Relaxed structures from a DFT study of gaseous GeF4(py); name: tetrafluoro(pyridine)germanium

They can include metastable forms and fragments. An ion may have rearranged or come apart. Learned potentials proposed many of the starting structures.

The neutral form of GeF4(py) (5 C, 4 F, 1 Ge, 5 H and 1 N atoms, singlet), relaxed in ωB97X-D3(BJ):
16
pbc="F F F"
Ge -1.554 -0.307 1.878
F -1.853 1.379 1.62
F -0.104 -0.71 2.736
F -2.616 -0.476 3.235
F -2.361 -1.497 0.91
C 0.769 0.761 0.392
C 1.689 1 -0.618
C 1.542 0.326 -1.832
C 0.478 -0.559 -1.987
C -0.403 -0.744 -0.926
N -0.251 -0.095 0.234
H 0.836 1.258 1.361
H 2.507 1.703 -0.45
H 2.251 0.492 -2.647
H 0.322 -1.106 -2.919
H -1.253 -1.423 -0.985

The cation of GeF4(py) (5 C, 4 F, 1 Ge, 5 H and 1 N atoms, charge +1, doublet), relaxed in ωB97X-D3(BJ):
16
pbc="F F F"
Ge -0.86 -2.939 1.728
F 0.099 -1.627 2.256
F -1.37 -2.445 0.173
F 0.083 -4.329 1.609
F -2.191 -3.13 2.74
C 0.843 0.913 0.609
C 1.238 2.052 -0.105
C 0.708 2.266 -1.38
C -0.202 1.366 -1.944
C -0.577 0.234 -1.208
N -0.009 0.154 -0.031
H 1.179 0.628 1.611
H 1.95 2.741 0.357
H 1.009 3.151 -1.947
H -0.629 1.511 -2.939
H -1.272 -0.547 -1.53

The anion of GeF4(py) (5 C, 4 F, 1 Ge, 5 H and 1 N atoms, charge -1, doublet), relaxed in ωB97X-D3(BJ):
16
pbc="F F F"
Ge -0.694 -1.858 1.171
F -0.168 -3.455 0.668
F -1.749 -1.664 2.56
F -2.146 -2.051 0.136
F 0.717 -1.777 2.275
C 1.022 0.38 0.58
C 1.443 1.486 -0.105
C 0.736 1.972 -1.242
C -0.426 1.235 -1.61
C -0.827 0.134 -0.906
N -0.124 -0.338 0.211
H 1.549 -0.008 1.447
H 2.347 1.991 0.25
H 1.064 2.854 -1.797
H -1.031 1.537 -2.472
H -1.713 -0.438 -1.168

The neutral form of GeF3(py) (5 C, 3 F, 1 Ge, 5 H and 1 N atoms, doublet), relaxed in ωB97X-D3(BJ):
15
pbc="F F F"
Ge -2.426 0.019 -1.105
F -1.676 0.653 -2.635
F -3.016 -1.036 0.253
F -2.787 1.564 -0.378
C 0.46 0.611 -0.858
C 1.737 0.625 -0.311
C 1.986 -0.119 0.842
C 0.945 -0.851 1.412
C -0.308 -0.816 0.813
N -0.533 -0.1 -0.299
H 0.195 1.162 -1.76
H 2.521 1.215 -0.79
H 2.982 -0.127 1.293
H 1.092 -1.444 2.316
H -1.171 -1.353 1.208

The cation of GeF3(py) (5 C, 3 F, 1 Ge, 5 H and 1 N atoms, charge +1, singlet), relaxed in ωB97X-D3(BJ):
15
pbc="F F F"
Ge -2.263 0.204 -0.896
F -2.08 0.322 -2.569
F -3.084 -1.177 -0.38
F -2.928 1.608 -0.244
C 0.515 0.644 -0.852
C 1.802 0.563 -0.355
C 2.032 -0.168 0.814
C 0.964 -0.801 1.459
C -0.305 -0.688 0.921
N -0.508 0.027 -0.212
H 0.269 1.191 -1.766
H 2.615 1.066 -0.884
H 3.043 -0.246 1.223
H 1.11 -1.381 2.372
H -1.181 -1.163 1.369

The anion of GeF3(py) (5 C, 3 F, 1 Ge, 5 H and 1 N atoms, charge -1, singlet), relaxed in ωB97X-D3(BJ):
15
pbc="F F F"
Ge -2.906 2.546 -0.547
F -2.695 1.088 -1.622
F -2.821 1.591 1.009
F -1.135 2.953 -0.539
C 1.247 -1.05 -1.221
C 0.166 -0.266 -0.817
C -0.046 -0.079 0.55
C 0.839 -0.689 1.44
C 1.89 -1.454 0.929
N 2.102 -1.64 -0.376
H 1.441 -1.214 -2.288
H -0.512 0.2 -1.537
H -0.888 0.531 0.892
H 0.719 -0.575 2.522
H 2.601 -1.943 1.607
